Relaxed structures from a DFT study of a Si dangling bond (backed by two Si and one O) near the interface of Al-doped HfO2/SiO2 on Si(001)

They can include metastable forms and reference structures, such as a clean host or a free molecule. Learned potentials proposed many of the starting structures, and made any amorphous part.

A periodic cell (Al4H3Hf30O130Si122, net moment 1 μB), relaxed in HSE06:
289
Lattice="10.8885 0 0 0 10.8885 0 1.0586 -0.7859 38.2747" pbc="T T T"
O 8.328 8.015 -0.003
O 2.996 2.795 0.155
Si 9.418 9.181 0.291
Si 1.983 1.548 0.411
Si 9.973 4.237 0.479
Si 1.241 6.484 0.539
Si 6.477 0.753 0.577
Si 7.272 6.915 0.564
Si 4.122 3.842 0.67
Si 4.83 9.926 0.66
Si 0.248 2.599 1.678
Si 0.122 8.123 1.742
Si 8.339 10.762 1.7
Si 8.43 5.357 1.849
Si 5.708 8.116 1.837
Si 3.013 10.846 1.798
Si 5.66 2.573 1.857
Si 2.892 5.417 1.851
Si 9.736 1.263 3.032
Si 7.038 3.982 3.14
Si 1.569 9.464 3.058
Si 1.555 3.969 3.152
Si 4.291 6.774 3.15
Si 9.734 6.761 3.206
Si 7.077 9.426 3.213
Si 4.281 1.293 3.261
Si 0.213 -0.068 4.433
Si 5.678 -0.09 4.537
Si 8.413 2.628 4.464
Si 0.218 5.362 4.503
Si 5.661 5.372 4.473
Si 2.916 8.128 4.479
Si 2.913 2.664 4.556
Si 8.39 8.081 4.583
Si 7.041 1.298 5.849
Si 1.583 6.738 5.838
Si 1.544 1.281 5.861
Si 4.304 4.033 5.853
Si 9.736 4.006 5.855
Si 6.998 6.716 5.887
Si 4.281 9.457 5.873
Si 9.771 9.472 5.851
Si 2.921 -0.064 7.225
Si 8.397 -0.062 7.192
Si 0.202 2.653 7.221
Si 5.663 2.661 7.193
Si 2.951 5.395 7.195
Si 8.374 5.359 7.229
Si 0.219 8.094 7.198
Si 5.636 8.09 7.229
Si 1.591 4.034 8.545
Si 7.022 9.482 8.546
Si 4.301 1.311 8.567
Si 9.729 1.286 8.57
Si 7.003 4.005 8.578
Si 4.28 6.732 8.587
Si 9.74 6.75 8.573
Si 1.553 9.451 8.568
Si 11.074 -0.083 9.924
Si 5.678 -0.045 9.921
Si 8.355 2.628 9.914
Si 2.934 2.677 9.918
Si 5.647 5.373 9.929
Si 11.133 5.393 9.911
Si 2.909 8.1 9.915
Si 8.366 8.13 9.916
Si 1.562 1.288 11.237
Si 9.753 3.994 11.194
Si 4.285 9.468 11.221
Si 7.028 1.295 11.34
Si 4.295 4.019 11.303
Si 1.574 6.765 11.317
Si 6.99 6.777 11.255
Si 9.695 9.487 11.323
Si 8.423 5.397 12.489
Si 2.957 -0.045 12.566
Si 11.053 2.609 12.576
Si 5.589 8.125 12.618
Si 5.666 2.675 12.676
Si 2.969 5.412 12.66
Si 11.071 8.135 12.658
Si 8.35 -0.067 12.76
Si 1.544 4.006 13.854
Si 7.058 4.133 13.898
Si 9.691 6.735 13.947
Si 1.585 9.519 13.945
Si 4.305 1.276 13.996
Si 9.732 1.323 14.104
Si 4.303 6.757 14.088
Si 6.907 9.447 14.06
Si 7.881 7.625 15.138
Si 2.751 2.532 15.189
Si 10.885 5.128 15.172
Si 6.223 5.901 15.2
Si 0.59 0.257 15.317
Si 8.584 3.039 15.272
Si 3.035 8.319 15.334
Si 5.268 10.533 15.415
O 1.651 1.431 15.72
O 9.762 4.08 15.719
O 4.152 9.404 15.816
O 0.806 5.637 16.48
H 8.235 7.949 16.537
O 7.796 2.677 16.656
O 2.264 7.787 16.675
O 5.69 0.274 16.844
O 6.123 5.428 16.767
O 11.169 10.459 16.769
Si 1.18 6.864 17.443
O 9.699 1.426 17.815
O 10.704 7.642 17.802
Si 10.509 0.085 18.14
Si 8.287 2.141 18.098
O 4.031 5.138 18.226
Si 5.579 5.584 18.265
Si 5.997 0.107 18.429
O 7.203 1.146 18.704
O 6.522 9.503 18.709
O 9.524 9.812 18.662
O 1.774 6.299 18.826
O 5.714 7.088 18.814
Si 9.748 8.236 18.949
O 8.281 7.576 18.964
O 8.53 3.277 19.219
O 6.347 4.628 19.302
O 0.657 0.414 19.352
O 4.79 0.461 19.427
Si 2.912 5.298 19.369
Si 6.807 8.102 19.428
O 2.262 3.843 19.705
Si 7.556 4.1 20.204
O 10.435 8.082 20.4
O 3.569 5.912 20.715
O 8.477 5.311 20.797
Si 11.13 0.755 20.88
O 9.502 0.977 20.953
O 6.745 8.17 21.039
Si 2.24 3.1 21.138
O 6.822 0.205 21.317
O 0.932 2.143 21.339
Hf 4.833 0.718 21.397
O 3.552 2.251 21.438
O 6.909 3.249 21.437
Si 8.283 0.454 21.852
O 0.612 10.407 21.857
Si 9.075 5.678 22.24
O 1.88 7.902 22.19
Hf 10.86 8.579 22.216
O 3.82 10.179 22.207
O 2.075 4.283 22.266
O 10.627 5.43 22.521
Hf 2.958 6.324 22.518
Al 7.59 8.473 22.485
O 8.812 9.859 22.51
O 8.943 7.295 22.635
O 8.104 1.325 23.23
O 8.153 4.803 23.281
O 5.281 1.539 23.394
Hf 6.788 2.95 23.398
O 4.168 7.555 23.503
Al 0.823 4.448 23.567
Hf 2.885 9.341 23.655
O 6.93 8.878 24.07
O 0.765 8.777 24.238
O 5.136 3.826 24.337
O 1.871 5.767 24.274
O 10.384 3.756 24.599
Hf 8.522 -0.295 24.678
O 2.685 0.36 24.669
O 10.282 0.583 24.675
O 2.01 3.184 24.673
Hf 3.846 2.143 24.779
Hf 5.537 7.84 25.236
Hf 8.733 5.035 25.252
O 6.919 6.117 25.299
O 7.521 3.361 25.377
O 3.941 9.2 25.428
Hf 11.212 2.076 25.459
O 10.172 6.267 25.796
O 7.58 0.793 25.894
O 4.292 6.194 25.92
Hf 11.018 8.116 26.025
O 9.28 9.264 26.031
Hf 2.468 5.151 26.079
Hf 5.703 4.681 26.154
O 4.452 1.237 26.473
O 3.857 3.707 26.629
Hf 2.985 -0.265 26.721
O 1.614 1.433 26.86
O 1.528 6.741 27.012
O 6.253 8.43 27.016
O 1.434 9.279 27.119
Hf 8.068 2.202 27.2
O 10.082 2.189 27.186
O 0.956 4.228 27.151
O 8.665 4.595 27.353
O 6.253 3.193 27.593
O 6.1 5.797 27.917
O 10.021 7.649 27.883
Hf 10.41 5.618 28.003
Hf 8.734 9.243 28.045
O 3.821 9.038 28.232
Hf 4.432 2.333 28.339
O 7.944 0.316 28.353
Hf 0.984 2.566 28.513
O 3.094 0.717 28.619
Hf 5.606 7.632 28.735
Hf 2.029 7.933 28.66
O 3.608 6.57 29.027
O 2.778 3.351 29.116
O 10.222 9.982 29.073
Hf 7.098 4.657 29.201
O 7.639 8.211 29.333
O 7.95 2.771 29.436
O 5.422 0.886 29.507
O 10.827 4.045 29.482
O 11.658 6.529 29.607
O 5.213 3.843 29.831
O 8.915 5.722 29.769
Hf 3.852 -0.61 29.937
Hf 7.404 1.017 30.099
O 1.871 9.427 30.138
Hf 3.599 4.979 30.23
O 0.843 1.488 30.313
O 6.456 6.277 30.45
O 5.055 8.641 30.485
Al 8.085 7.06 30.736
Hf 10.957 -0.442 30.774
Hf 10.934 5.313 31.05
O 8.917 0.15 31.16
O 1.973 4.813 31.462
O 3.823 -0.11 31.826
O 6.563 0.273 31.846
O 4.044 6.107 31.822
Al 1.227 2.179 31.929
O 9.48 6.597 32.032
O 7.492 8.217 32
O 10.11 9.138 32.239
Hf 5.443 7.585 32.267
O 10.886 3.442 32.379
O 0.934 7.028 32.536
O 11.472 0.641 32.649
Si 5.154 -0.027 32.691
O 2.77 2.453 32.655
Hf 7.973 9.987 32.764
Si 10.387 7.674 32.903
O 7.297 3.43 33.163
O 6.284 6.023 33.222
Hf 2.559 5.997 33.263
O 5.686 9.44 33.258
O 3.533 7.969 33.374
O 5.121 1.353 33.504
O 9.175 1.409 33.623
O 4.706 3.895 33.552
Si 3.954 2.459 33.731
Si 6.204 4.534 33.769
Si 10.964 3.699 34.047
Si 10.697 0.922 34.053
Si 8.31 2.708 34.231
O 1.072 4.9 34.225
O 10.119 7.957 34.497
O 9.434 3.836 34.586
O 3.504 -0.472 34.687
O 7.622 -0.48 34.689
O 11.426 2.236 34.66
Si 3.218 8.829 34.727
O 10.676 -0.372 34.991
O 3.479 5.839 35.014
O 1.634 8.611 34.986
O 3.516 2.085 35.257
O 6.625 4.564 35.313
O 7.507 2.035 35.446
Si 11.025 8.98 35.437
Si 7.091 0.508 35.857
Si 3.897 0.614 35.861
O 4.043 8.193 35.954
O 5.485 0.453 36.162
Si 3.913 6.616 36.338
Si 6.387 4.942 36.84
O 5.322 6.14 36.952
O 10.867 8.871 37.029
O 2.93 0.237 37.118
O 7.854 0.213 37.252
H 10.376 2.904 37.538
O 7.767 5.418 37.49
O 2.818 6.49 37.501
H 5.604 8.824 37.521
O 5.859 3.631 37.591
O 1.259 4.561 38.27

A periodic cell (Al4H3Hf30O130Si122, charge -1), relaxed in HSE06:
289
Lattice="10.8885 0 0 0 10.8885 0 1.0586 -0.7859 38.2747" pbc="T T T"
O 2.994 2.79 0.14
Si 9.412 9.18 0.298
Si 1.978 1.548 0.415
Si 9.968 4.237 0.485
Si 1.234 6.482 0.545
Si 6.472 0.752 0.584
Si 7.268 6.917 0.568
Si 4.113 3.84 0.672
Si 4.825 9.926 0.665
Si 0.243 2.599 1.681
Si 0.116 8.122 1.746
Si 8.334 10.762 1.706
Si 5.703 8.114 1.841
Si 3.007 10.845 1.801
Si 5.654 2.574 1.86
Si 2.885 5.414 1.855
Si 8.424 5.357 1.852
Si 9.731 1.262 3.038
Si 7.032 3.983 3.145
Si 1.563 9.464 3.064
Si 1.549 3.968 3.159
Si 4.285 6.772 3.155
Si 9.727 6.76 3.212
Si 7.071 9.425 3.219
Si 4.274 1.292 3.265
Si 0.207 -0.069 4.441
Si 5.671 -0.091 4.543
Si 8.407 2.628 4.47
Si 0.21 5.361 4.51
Si 5.654 5.371 4.48
Si 2.91 8.126 4.485
Si 2.906 2.661 4.562
Si 8.384 8.08 4.59
Si 1.577 6.736 5.845
Si 1.538 1.28 5.871
Si 7.034 1.297 5.855
Si 4.297 4.03 5.86
Si 9.729 4.005 5.864
Si 6.992 6.715 5.896
Si 4.274 9.455 5.881
Si 9.765 9.471 5.859
Si 2.914 -0.066 7.236
Si 8.39 -0.063 7.2
Si 5.656 2.659 7.202
Si 11.084 2.653 7.231
Si 2.943 5.391 7.203
Si 8.366 5.357 7.239
Si 0.213 8.092 7.205
Si 5.628 8.088 7.239
Si 4.294 1.31 8.579
Si 9.72 1.286 8.58
Si 1.584 4.032 8.558
Si 6.994 4.002 8.588
Si 4.271 6.728 8.596
Si 9.736 6.747 8.582
Si 1.547 9.446 8.578
Si 7.013 9.482 8.555
Si 11.07 -0.081 9.93
Si 5.671 -0.047 9.936
Si 8.347 2.626 9.927
Si 2.927 2.675 9.932
Si 5.631 5.364 9.94
Si 11.127 5.393 9.925
Si 2.903 8.094 9.928
Si 8.359 8.129 9.921
Si 9.754 3.984 11.206
Si 4.269 9.472 11.234
Si 1.554 1.284 11.25
Si 4.285 4.014 11.327
Si 1.574 6.756 11.338
Si 6.979 6.773 11.253
Si 9.69 9.488 11.325
Si 7.014 1.301 11.358
Si 8.411 5.391 12.484
Si 2.969 -0.022 12.587
Si 11.078 2.632 12.596
Si 5.58 8.121 12.617
Si 5.625 2.645 12.708
Si 2.933 5.376 12.693
Si 11.068 8.139 12.662
Si 8.348 -0.065 12.761
Si 1.625 3.898 13.94
Si 7.04 4.125 13.888
Si 9.696 6.719 13.934
Si 1.58 9.534 13.944
Si 9.745 1.323 14.093
Si 4.191 1.356 14.066
Si 4.292 6.747 14.081
Si 6.893 9.456 14.052
Si 10.915 5.094 15.13
Si 7.881 7.626 15.116
Si 8.586 3.041 15.248
Si 6.223 5.903 15.188
Si 0.608 0.284 15.33
Si 3.033 8.324 15.32
Si 5.23 10.568 15.374
Si 2.832 2.627 15.58
O 9.756 4.086 15.7
O 1.638 1.425 15.799
O 4.152 9.405 15.808
O 0.771 5.658 16.463
H 8.233 7.945 16.519
O 7.798 2.682 16.641
O 2.268 7.791 16.674
O 5.697 0.259 16.825
O 6.146 5.451 16.771
O 11.112 10.436 16.756
Si 1.172 6.868 17.418
O 9.684 1.429 17.842
O 10.71 7.665 17.808
Si 10.501 0.087 18.13
Si 8.272 2.153 18.083
O 4.035 5.176 18.224
Si 5.583 5.609 18.254
Si 5.991 0.116 18.4
O 7.174 1.177 18.704
O 6.541 9.528 18.726
O 9.529 9.825 18.711
O 1.752 6.294 18.813
O 5.715 7.111 18.818
O 8.286 7.582 18.983
Si 9.752 8.242 18.951
O 8.515 3.291 19.212
O 0.662 0.426 19.34
O 6.332 4.659 19.319
Si 2.904 5.311 19.347
O 4.784 0.449 19.42
Si 6.811 8.119 19.426
O 2.278 3.85 19.708
Si 7.548 4.115 20.194
O 10.438 8.069 20.41
O 3.546 5.933 20.706
O 8.478 5.316 20.801
Si 11.139 0.767 20.862
O 9.512 0.998 20.961
O 6.741 8.183 21.044
Si 2.252 3.109 21.134
O 6.826 0.225 21.323
O 0.946 2.148 21.34
Hf 4.837 0.722 21.369
O 6.906 3.263 21.438
O 3.564 2.263 21.456
Si 8.291 0.469 21.847
O 0.614 10.417 21.847
Si 9.076 5.687 22.238
O 1.886 7.916 22.201
Hf 10.861 8.593 22.206
O 3.827 10.19 22.209
O 2.08 4.291 22.269
O 10.626 5.437 22.53
Hf 2.959 6.328 22.507
Al 7.592 8.482 22.481
O 8.814 9.87 22.509
O 8.942 7.302 22.644
O 8.113 1.336 23.233
O 8.155 4.809 23.282
O 5.288 1.542 23.399
Hf 6.788 2.954 23.388
O 4.174 7.56 23.503
Al 0.826 4.454 23.565
Hf 2.89 9.342 23.644
O 6.934 8.888 24.071
O 0.767 8.787 24.244
O 5.136 3.834 24.338
O 1.871 5.773 24.278
O 10.388 3.76 24.602
Hf 8.521 -0.29 24.67
O 2.678 0.366 24.669
O 10.285 0.584 24.677
O 2.014 3.188 24.675
Hf 3.851 2.142 24.76
Hf 8.733 5.04 25.246
Hf 5.538 7.848 25.229
O 6.92 6.125 25.3
O 7.521 3.369 25.378
O 3.946 9.21 25.426
Hf 11.217 2.077 25.453
O 10.171 6.272 25.802
O 7.582 0.798 25.892
O 4.294 6.203 25.921
Hf 11.018 8.124 26.02
O 9.279 9.27 26.028
Hf 2.47 5.159 26.078
Hf 5.703 4.686 26.151
O 4.449 1.248 26.465
O 3.859 3.721 26.641
Hf 2.984 -0.258 26.712
O 1.609 1.438 26.865
O 1.529 6.751 27.01
O 6.258 8.437 27.016
O 1.434 9.286 27.12
Hf 8.068 2.208 27.193
O 10.082 2.198 27.182
O 0.958 4.239 27.155
O 8.663 4.602 27.355
O 6.254 3.197 27.593
O 6.1 5.803 27.917
O 10.015 7.656 27.884
Hf 10.405 5.627 28
Hf 8.726 9.245 28.038
O 3.823 9.037 28.23
Hf 4.428 2.34 28.332
O 7.942 0.321 28.351
Hf 0.977 2.576 28.509
O 3.099 0.718 28.611
Hf 5.604 7.636 28.731
Hf 2.029 7.938 28.657
O 3.605 6.571 29.025
O 2.774 3.35 29.12
O 10.214 9.987 29.07
Hf 7.098 4.662 29.199
O 7.636 8.216 29.334
O 7.95 2.777 29.438
O 5.421 0.891 29.505
O 10.821 4.052 29.482
O 11.655 6.537 29.605
O 5.211 3.848 29.828
O 8.913 5.729 29.769
Hf 3.854 -0.606 29.932
Hf 7.401 1.022 30.096
O 1.869 9.434 30.133
Hf 3.596 4.981 30.227
O 0.839 1.493 30.309
O 6.454 6.28 30.451
O 5.053 8.644 30.484
Al 8.082 7.065 30.736
Hf 10.953 -0.438 30.768
Hf 10.931 5.32 31.047
O 8.914 0.156 31.159
O 1.969 4.819 31.459
O 3.82 -0.107 31.822
O 6.559 0.276 31.843
O 4.04 6.111 31.819
Al 1.222 2.183 31.926
O 9.477 6.601 32.032
O 7.488 8.221 32.002
O 10.106 9.142 32.233
Hf 5.439 7.588 32.267
O 10.881 3.446 32.374
O 0.93 7.034 32.533
O 11.466 0.645 32.645
Si 5.15 -0.023 32.689
O 2.765 2.457 32.652
Hf 7.969 9.993 32.764
Si 10.384 7.68 32.902
O 7.29 3.433 33.163
O 6.278 6.026 33.223
Hf 2.555 6.003 33.262
O 5.682 9.444 33.255
O 3.529 7.975 33.372
O 5.117 1.359 33.495
O 9.17 1.414 33.619
O 4.699 3.899 33.552
Si 3.948 2.463 33.73
Si 6.198 4.537 33.772
Si 10.958 3.703 34.042
Si 10.692 0.926 34.051
Si 8.303 2.712 34.231
O 1.064 4.906 34.218
O 10.112 7.963 34.493
O 9.428 3.841 34.581
O 3.5 -0.468 34.683
O 7.618 -0.475 34.686
O 11.421 2.241 34.654
Si 3.211 8.834 34.726
O 10.669 -0.369 34.987
O 3.471 5.845 35.01
O 1.625 8.618 34.975
O 3.51 2.086 35.253
O 6.623 4.565 35.314
O 7.504 2.036 35.444
Si 11.018 8.984 35.44
Si 7.087 0.509 35.861
Si 3.889 0.616 35.865
O 4.031 8.195 35.953
O 5.479 0.455 36.152
Si 3.904 6.618 36.34
Si 6.382 4.943 36.844
O 5.319 6.145 36.94
O 10.862 8.872 37.028
O 2.921 0.235 37.116
O 7.847 0.211 37.252
H 10.373 2.905 37.541
O 7.762 5.42 37.49
O 2.812 6.484 37.499
H 5.606 8.828 37.522
O 5.846 3.634 37.587
O 1.253 4.561 38.266
O 9.381 7.229 38.263

A periodic cell (Al4H4Hf30O130Si122), relaxed in r2SCAN:
290
Lattice="10.8885 0 0 0 10.8885 0 1.0586 -0.7859 38.2747" pbc="T T T"
O 2.991 2.785 0.133
Si 9.414 9.18 0.285
Si 1.971 1.541 0.397
Si 9.968 4.239 0.459
Si 1.237 6.491 0.518
Si 7.268 6.908 0.549
Si 6.475 0.755 0.561
Si 4.827 9.924 0.634
Si 4.116 3.837 0.65
Si 0.24 2.599 1.665
Si 0.119 8.121 1.735
Si 8.334 10.764 1.692
Si 5.657 2.574 1.843
Si 2.889 5.418 1.829
Si 8.428 5.355 1.838
Si 5.702 8.113 1.818
Si 3.009 10.839 1.78
Si 9.732 1.262 3.026
Si 1.554 3.971 3.139
Si 7.036 3.98 3.131
Si 4.288 6.771 3.137
Si 1.568 9.461 3.051
Si 4.277 1.29 3.248
Si 9.732 6.757 3.2
Si 7.071 9.422 3.204
Si 0.212 -0.07 4.428
Si 5.675 -0.091 4.532
Si 8.41 2.627 4.462
Si 2.911 2.663 4.549
Si 0.217 5.359 4.5
Si 5.659 5.372 4.467
Si 2.916 8.123 4.475
Si 8.388 8.08 4.578
Si 7.04 1.295 5.849
Si 1.583 6.734 5.84
Si 1.544 1.279 5.86
Si 4.304 4.031 5.852
Si 9.735 4.004 5.855
Si 6.997 6.714 5.886
Si 4.28 9.454 5.872
Si 9.771 9.47 5.85
Si 2.92 -0.066 7.228
Si 8.397 -0.064 7.197
Si 0.203 2.651 7.225
Si 5.664 2.659 7.199
Si 2.953 5.393 7.201
Si 8.374 5.358 7.233
Si 0.22 8.092 7.202
Si 5.636 8.088 7.233
Si 4.302 1.308 8.575
Si 9.729 1.285 8.579
Si 1.592 4.03 8.552
Si 7.005 4.003 8.588
Si 4.282 6.732 8.597
Si 9.742 6.747 8.581
Si 1.554 9.447 8.576
Si 7.024 9.478 8.554
Si 11.074 -0.087 9.935
Si 5.68 -0.048 9.933
Si 8.36 2.628 9.93
Si 2.936 2.674 9.93
Si 5.65 5.372 9.944
Si 11.137 5.391 9.922
Si 2.912 8.1 9.932
Si 8.368 8.128 9.929
Si 9.761 3.993 11.214
Si 4.29 9.469 11.242
Si 1.562 1.282 11.25
Si 4.297 4.018 11.319
Si 1.578 6.76 11.335
Si 6.995 6.775 11.274
Si 9.699 9.483 11.339
Si 7.03 1.293 11.354
Si 8.434 5.399 12.513
Si 2.959 -0.044 12.589
Si 11.061 2.604 12.598
Si 5.592 8.122 12.643
Si 5.667 2.671 12.694
Si 2.968 5.405 12.686
Si 11.077 8.131 12.68
Si 8.353 -0.069 12.778
Si 1.554 3.987 13.887
Si 7.064 4.131 13.914
Si 4.297 1.281 14.024
Si 9.702 6.735 13.984
Si 1.592 9.514 13.969
Si 9.736 1.316 14.126
Si 4.305 6.751 14.119
Si 6.913 9.447 14.087
Si 2.744 2.517 15.25
Si 10.896 5.119 15.203
Si 6.234 5.896 15.225
Si 7.889 7.629 15.175
Si 0.591 0.245 15.343
Si 8.586 3.034 15.292
Si 3.04 8.318 15.368
Si 5.271 10.539 15.439
O 1.646 1.412 15.783
O 9.763 4.077 15.755
O 4.158 9.407 15.855
H 3.355 3.183 16.426
O 0.826 5.622 16.513
H 8.23 7.959 16.577
O 7.791 2.664 16.672
O 2.269 7.79 16.715
O 6.146 5.401 16.788
O 11.152 10.425 16.784
O 5.698 0.294 16.866
Si 1.182 6.859 17.474
O 9.713 1.424 17.833
O 10.697 7.635 17.815
Si 8.299 2.139 18.115
Si 10.509 0.071 18.158
O 4.023 5.155 18.219
Si 5.578 5.582 18.277
Si 6.006 0.117 18.452
O 7.222 1.144 18.739
O 6.524 9.507 18.725
O 9.512 9.809 18.692
O 5.707 7.093 18.813
O 1.766 6.297 18.867
O 8.275 7.564 18.984
Si 9.741 8.228 18.968
O 8.54 3.293 19.22
O 6.328 4.624 19.326
O 0.673 0.394 19.361
O 4.797 0.479 19.448
Si 2.92 5.296 19.385
Si 6.8 8.101 19.44
O 2.293 3.828 19.715
Si 7.555 4.1 20.212
O 10.438 8.068 20.417
O 3.6 5.907 20.724
O 8.47 5.319 20.804
Si 11.147 0.745 20.89
O 9.517 0.978 20.949
O 6.731 8.163 21.053
Si 2.256 3.099 21.158
O 6.833 0.189 21.324
Hf 4.85 0.719 21.42
O 0.948 2.136 21.35
O 6.915 3.228 21.437
O 3.568 2.255 21.493
Si 8.299 0.453 21.851
O 0.626 10.396 21.872
Si 9.072 5.682 22.249
O 1.893 7.89 22.194
Hf 10.866 8.567 22.234
O 3.834 10.166 22.205
O 2.076 4.297 22.266
O 10.628 5.438 22.532
Hf 2.982 6.32 22.529
Al 7.59 8.48 22.49
O 8.826 9.855 22.507
O 8.937 7.297 22.653
O 8.121 1.331 23.229
O 8.148 4.795 23.282
O 5.303 1.52 23.421
Hf 6.797 2.948 23.405
O 4.196 7.554 23.512
Al 0.829 4.451 23.575
Hf 2.895 9.337 23.66
O 6.935 8.902 24.077
O 0.783 8.776 24.249
O 5.135 3.839 24.325
O 1.881 5.772 24.285
O 10.379 3.75 24.597
Hf 8.515 -0.299 24.674
O 2.689 0.355 24.659
O 10.291 0.565 24.66
O 2.006 3.177 24.656
Hf 3.848 2.145 24.774
Hf 8.743 5.039 25.25
Hf 5.556 7.851 25.245
O 6.928 6.13 25.298
Hf 11.212 2.065 25.443
O 7.521 3.362 25.38
O 3.954 9.202 25.437
O 10.191 6.269 25.77
O 7.571 0.795 25.888
O 4.302 6.211 25.939
Hf 11.017 8.123 26.028
O 9.279 9.263 26.019
Hf 2.476 5.165 26.089
Hf 5.709 4.684 26.15
O 4.458 1.236 26.473
O 3.86 3.708 26.623
Hf 2.988 -0.265 26.72
O 1.622 1.432 26.842
O 1.529 6.748 27.02
O 6.302 8.452 27.026
O 0.96 4.229 27.142
O 1.434 9.286 27.13
Hf 8.071 2.201 27.195
O 10.085 2.182 27.177
O 8.677 4.596 27.347
O 6.255 3.196 27.593
O 6.115 5.804 27.913
O 9.985 7.63 27.871
Hf 10.414 5.614 28
Hf 8.703 9.228 28.029
O 3.839 9.04 28.222
O 7.942 0.314 28.343
Hf 4.433 2.335 28.337
Hf 0.991 2.557 28.5
O 3.08 0.725 28.621
Hf 5.616 7.638 28.735
Hf 2.043 7.931 28.665
O 3.619 6.566 29.018
O 2.779 3.356 29.109
O 10.211 9.961 29.055
Hf 7.102 4.659 29.206
O 7.967 2.774 29.431
O 7.635 8.211 29.351
O 5.423 0.884 29.499
O 10.833 4.04 29.476
O 11.659 6.541 29.609
O 5.22 3.837 29.838
O 8.919 5.718 29.77
Hf 3.857 -0.603 29.933
Hf 7.41 1.02 30.09
O 1.876 9.427 30.136
Hf 3.606 4.979 30.229
O 0.838 1.48 30.292
O 6.456 6.272 30.455
O 5.056 8.645 30.486
Al 8.087 7.055 30.749
Hf 10.955 -0.451 30.752
Hf 10.933 5.308 31.045
O 8.926 0.157 31.144
O 1.976 4.807 31.456
O 3.822 -0.095 31.819
O 6.568 0.278 31.843
O 4.046 6.116 31.814
Al 1.222 2.173 31.91
O 9.475 6.588 32.039
O 7.491 8.227 32.006
O 10.11 9.136 32.229
Hf 5.436 7.601 32.271
O 10.88 3.439 32.364
O 0.937 7.03 32.531
O 11.469 0.634 32.635
O 2.761 2.45 32.643
Si 5.156 -0.015 32.687
Hf 7.986 9.997 32.759
Si 10.387 7.671 32.901
O 7.283 3.434 33.136
O 6.285 6.04 33.217
Hf 2.561 5.996 33.255
O 5.67 9.451 33.266
O 3.523 7.98 33.357
O 5.124 1.37 33.497
O 4.688 3.914 33.524
O 9.163 1.401 33.6
Si 3.947 2.472 33.719
Si 6.193 4.543 33.747
Si 10.69 0.917 34.037
Si 10.958 3.699 34.035
Si 8.297 2.708 34.204
O 1.071 4.898 34.22
O 10.112 7.952 34.495
O 11.415 2.233 34.65
O 9.422 3.837 34.565
O 3.481 -0.453 34.667
O 7.62 -0.482 34.684
Si 3.212 8.842 34.71
O 10.664 -0.375 34.981
O 3.491 5.842 35.004
O 1.63 8.608 34.978
O 3.513 2.104 35.251
O 6.61 4.567 35.294
O 7.488 2.042 35.422
Si 11.019 8.979 35.431
Si 7.08 0.514 35.844
Si 3.882 0.624 35.85
O 4.05 8.208 35.934
O 5.472 0.452 36.153
Si 3.918 6.631 36.327
Si 6.38 4.938 36.825
O 5.322 6.146 36.954
O 10.866 8.876 37.024
O 2.908 0.234 37.101
O 7.855 0.224 37.236
H 10.366 2.907 37.519
O 7.767 5.403 37.474
O 2.809 6.511 37.482
H 5.614 8.826 37.49
O 5.846 3.618 37.561
O 1.254 4.566 38.241
O 9.383 7.226 38.253
